Relaxed crystal structures

ZnIn3As3Te (R3m), relaxed in r2SCAN+rVV10:
{"group": "R3m", "cell": {"a": 8.597, "c": 10.548}, "sites": [["Zn", "3a", 0, 0, 0], ["In", "9b", 0.5103, 0.4897, 0.0209], ["Te", "3a", 0, 0, 0.2546], ["As", "9b", 0.5076, 0.4924, 0.2698]]}

MgIn3Sb3Te (R3m), relaxed in r2SCAN+rVV10:
{"group": "R3m", "cell": {"a": 9.223, "c": 11.262}, "sites": [["Mg", "3a", 0, 0, 0], ["In", "9b", 0.5094, 0.4906, -0.0114], ["Te", "3a", 0, 0, 0.2485], ["Sb", "9b", 0.506, 0.494, 0.2385]]}

ZnInSbTe (Cc), relaxed in r2SCAN+rVV10:
{"group": "Cc", "cell": {"a": 8.912, "b": 8.913, "c": 7.74, "beta": 125.07}, "sites": [["Zn", "4a", 0, 0.1234, 0], ["In", "4a", 0.5145, 0.1362, 0.0009], ["Te", "4a", 0.3702, 0.1325, 0.2506], ["Sb", "4a", 0.8941, 0.1079, 0.2502]]}

ZnIn3As3Te (Cm), relaxed in r2SCAN+rVV10:
{"group": "Cm", "cell": {"a": 8.602, "b": 8.593, "c": 7.449, "beta": 125.23}, "sites": [["Zn", "2a", 0, 0, 0], ["In", "2a", 0.5366, 0, 0.9991], ["In", "4b", 0.5322, 0.2686, 0.5317], ["Te", "2a", 0.3844, 0, 0.255], ["As", "2a", 0.9084, 0, 0.2546], ["As", "4b", 0.9042, 0.2378, 0.7774]]}

ZnIn2Ga2As4Te (P1), relaxed in r2SCAN+rVV10:
{"group": "P1", "cell": {"a": 7.202, "b": 7.245, "c": 5.919, "alpha": 65.9, "beta": 66.16, "gamma": 80.64}, "sites": [["Zn", "1a", 0.993, 0.98, 0.997], ["In", "1a", 0.4203, 0.1951, 0.2186], ["Ga", "1a", 0.7876, 0.4131, 0.4357], ["Ga", "1a", 0.2028, 0.6217, 0.5771], ["In", "1a", 0.6054, 0.8008, 0.7994], ["Te", "1a", 0.0845, 0.3059, 0.05], ["As", "1a", 0.5041, 0.5077, 0.2796], ["As", "1a", 0.9142, 0.7045, 0.4353], ["As", "1a", 0.2849, 0.889, 0.6698], ["As", "1a", 0.7164, 0.1098, 0.8402]]}

HgGa4As4Te (P1), relaxed in r2SCAN+rVV10:
{"group": "P1", "cell": {"a": 7.125, "b": 7.089, "c": 5.838, "alpha": 65.98, "beta": 66.1, "gamma": 80.74}, "sites": [["Hg", "1a", 0.993, 0.98, 0.997], ["Ga", "1a", 0.4288, 0.2127, 0.2155], ["Ga", "1a", 0.7804, 0.4298, 0.4407], ["Ga", "1a", 0.2138, 0.6308, 0.5803], ["Ga", "1a", 0.6004, 0.8149, 0.8107], ["Te", "1a", 0.1036, 0.3272, 0.0724], ["As", "1a", 0.5074, 0.521, 0.2556], ["As", "1a", 0.8987, 0.7092, 0.4889], ["As", "1a", 0.3246, 0.9111, 0.6364], ["As", "1a", 0.6844, 0.1197, 0.8502]]}

ZnGa4Sb4Te (P1), relaxed in r2SCAN+rVV10:
{"group": "P1", "cell": {"a": 7.485, "b": 7.471, "c": 6.109, "alpha": 65.96, "beta": 65.93, "gamma": 80.49}, "sites": [["Zn", "1a", 0.997, 0.992, 0.999], ["Ga", "1a", 0.4103, 0.1898, 0.1985], ["Ga", "1a", 0.7905, 0.4013, 0.4118], ["Ga", "1a", 0.2027, 0.6052, 0.5893], ["Ga", "1a", 0.5997, 0.7977, 0.7927], ["Te", "1a", 0.0991, 0.298, 0.0514], ["Sb", "1a", 0.4998, 0.4971, 0.2446], ["Sb", "1a", 0.9021, 0.7005, 0.4464], ["Sb", "1a", 0.2965, 0.8992, 0.6532], ["Sb", "1a", 0.7043, 0.0932, 0.8459]]}

ZnIn2Ga2As4Te (Cm), relaxed in r2SCAN+rVV10:
{"group": "Cm", "cell": {"a": 13.897, "b": 4.156, "c": 10.217, "beta": 119.28}, "sites": [["Zn", "2a", 0.988, 0, 0.982], ["Ga", "2a", 0.8152, 0, 0.2161], ["In", "2a", 0.6031, 0, 0.4238], ["Ga", "2a", 0.402, 0, 0.6082], ["In", "2a", 0.2004, 0, 0.8235], ["Te", "2a", 0.6032, 0, 0.1463], ["As", "2a", 0.3959, 0, 0.3623], ["As", "2a", 0.2141, 0, 0.5736], ["As", "2a", 0.9904, 0, 0.7466], ["As", "2a", 0.8122, 0, 0.9775]]}

ZnIn2Ga2As4Te (R3m), relaxed in r2SCAN+rVV10:
{"group": "R3m", "cell": {"a": 4.172, "c": 51.465}, "sites": [["Zn", "3a", 0, 0, 0], ["As", "3a", 0, 0, 0.0466], ["Ga", "3a", 0, 0, 0.3943], ["As", "3a", 0, 0, 0.442], ["In", "3a", 0, 0, 0.7936], ["As", "3a", 0, 0, 0.8451], ["Ga", "3a", 0, 0, 0.1927], ["As", "3a", 0, 0, 0.2405], ["In", "3a", 0, 0, 0.5919], ["Te", "3a", 0, 0, 0.6465]]}
